Relaxed structures: Ta(110) on AlF3(11−20) (rhombohedral trifluoride structure)

The metal film is strained to fit the substrate, and the learned potential PET-MAD placed it. DFT then relaxed the substrate's upper half and the film's two nearest planes, with the rest of the film rigid.

The substrate's slab alone (16 Al and 48 F atoms), relaxed in r2SCAN+rVV10:
64
Lattice="-6.65 4.9942 0 -7.2175 -4.9942 0 0 0 29.3517" pbc="T T F"
F -6.466 -0.872 5.5
F -10.87 0.873 5.5
F -3.936 0.872 5.5
F -6.182 4.122 5.5
F -8.668 0 6.392
F -1.734 0 6.392
Al -6.921 -0.057 6.85
Al -10.415 0.057 6.85
Al -3.481 0.057 6.85
Al -6.637 4.937 6.85
F -12.135 0 7.476
F -5.201 0 7.476
F -7.426 -3.464 7.646
F -10.193 -1.53 7.646
F -3.259 -1.53 7.646
F -7.142 1.531 7.646
F -7.367 -1.031 8.249
F -9.968 1.031 8.248
F -3.035 1.031 8.248
F -7.083 3.963 8.249
F -5.343 -2.497 8.707
F -5.059 2.497 8.707
Al -10.549 -2.469 9.167
Al -7.069 -2.525 9.167
Al -3.616 -2.469 9.167
Al -6.786 2.47 9.167
F -8.809 -2.497 9.636
F -8.526 2.497 9.636
F -6.81 -3.998 10.129
F -10.808 -0.996 10.129
F -3.874 -0.996 10.129
F -6.526 0.996 10.129
F -6.691 -1.529 10.636
F -10.643 1.53 10.637
F -3.71 1.525 10.635
F -6.407 3.47 10.634
F -8.668 -0.001 11.096
F -1.734 0 11.118
Al -10.403 0.033 11.575
Al -6.932 -0.033 11.573
Al -3.474 0.032 11.582
Al -6.643 4.963 11.582
F -12.13 0.002 12.027
F -5.205 0 12.027
F -7.498 -3.536 12.515
F -10.103 -1.467 12.482
F -3.187 -1.457 12.516
F -7.235 1.469 12.477
F -7.288 -0.962 13.1
F -10.047 0.962 13.104
F -3.124 0.97 13.105
F -6.993 4.025 13.103
F -5.342 -2.494 13.299
F -5.062 2.496 13.253
Al -7.069 -2.543 13.907
Al -10.564 -2.426 13.883
Al -3.614 -2.449 13.909
Al -6.778 2.423 13.88
F -8.82 -2.494 14.354
F -8.507 2.502 14.351
F -11.027 -1.555 15.198
F -6.32 1.53 15.184
F -6.628 -3.3 15.294
F -4.054 -1.702 15.301

The substrate's slab alone (16 Al and 48 F atoms), relaxed in r2SCAN+rVV10:
64
Lattice="-6.65 4.9942 0 -7.2175 -4.9942 0 0 0 29.3517" pbc="T T F"
F -6.466 -0.872 5.5
F -10.87 0.873 5.5
F -3.936 0.872 5.5
F -6.182 4.122 5.5
F -8.668 0 6.392
F -1.734 0 6.392
Al -6.921 -0.057 6.85
Al -10.415 0.057 6.85
Al -3.481 0.057 6.85
Al -6.637 4.937 6.85
F -12.135 0 7.476
F -5.201 0 7.476
F -7.426 -3.464 7.646
F -10.193 -1.53 7.646
F -3.259 -1.53 7.646
F -7.142 1.531 7.646
F -7.367 -1.031 8.249
F -9.968 1.031 8.248
F -3.035 1.031 8.248
F -7.083 3.963 8.249
F -5.343 -2.497 8.707
F -5.059 2.497 8.707
Al -10.549 -2.469 9.167
Al -7.069 -2.525 9.167
Al -3.616 -2.469 9.167
Al -6.786 2.47 9.167
F -8.809 -2.497 9.636
F -8.526 2.497 9.636
F -6.81 -3.998 10.129
F -10.808 -0.996 10.129
F -3.874 -0.996 10.129
F -6.526 0.996 10.129
F -6.693 -1.528 10.637
F -10.642 1.528 10.637
F -3.709 1.528 10.637
F -6.409 3.466 10.637
F -8.668 0 11.107
F -1.734 0 11.107
Al -10.405 0.032 11.578
Al -6.93 -0.032 11.578
Al -3.472 0.032 11.578
Al -6.646 4.962 11.578
F -12.134 0 12.027
F -5.201 0 12.027
F -7.51 -3.532 12.497
F -10.109 -1.462 12.498
F -3.175 -1.462 12.498
F -7.226 1.462 12.497
F -7.283 -0.965 13.104
F -10.052 0.965 13.104
F -3.118 0.965 13.104
F -6.999 4.029 13.104
F -5.342 -2.497 13.265
F -5.059 2.497 13.265
Al -7.062 -2.556 13.893
Al -10.556 -2.439 13.894
Al -3.623 -2.439 13.894
Al -6.778 2.438 13.893
F -8.809 -2.497 14.355
F -8.525 2.497 14.355
F -6.605 -3.382 15.238
F -11.014 -1.618 15.241
F -4.08 -1.618 15.241
F -6.321 1.612 15.238

The strained film alone (36 Ta atoms), relaxed in r2SCAN+rVV10:
36
Lattice="-6.65 4.9942 0 -7.2175 -4.9942 0 0 0 29.3517" pbc="T T F"
Ta -5.988 -3.267 17.564
Ta -8.205 -1.602 17.564
Ta -5.06 -0.492 17.564
Ta -10.421 0.063 17.564
Ta -1.915 0.618 17.564
Ta -7.277 1.173 17.564
Ta -4.132 2.282 17.564
Ta -9.493 2.837 17.564
Ta -6.349 3.947 17.564
Ta -7.562 -3.824 19.798
Ta -4.417 -2.714 19.798
Ta -9.779 -2.159 19.798
Ta -6.634 -1.05 19.798
Ta -11.995 -0.495 19.798
Ta -3.489 0.06 19.798
Ta -8.851 0.615 19.798
Ta -5.706 1.725 19.798
Ta -7.923 3.39 19.798
Ta -5.99 -3.271 22.108
Ta -8.207 -1.607 22.108
Ta -5.062 -0.497 22.108
Ta -10.424 0.058 22.108
Ta -1.918 0.613 22.108
Ta -7.279 1.168 22.108
Ta -4.134 2.278 22.108
Ta -9.496 2.833 22.108
Ta -6.351 3.942 22.108
Ta -7.563 -3.826 24.438
Ta -4.418 -2.716 24.438
Ta -9.779 -2.162 24.438
Ta -6.635 -1.052 24.438
Ta -11.996 -0.497 24.438
Ta -3.49 0.058 24.438
Ta -8.851 0.613 24.438
Ta -5.707 1.723 24.438
Ta -7.923 3.387 24.438
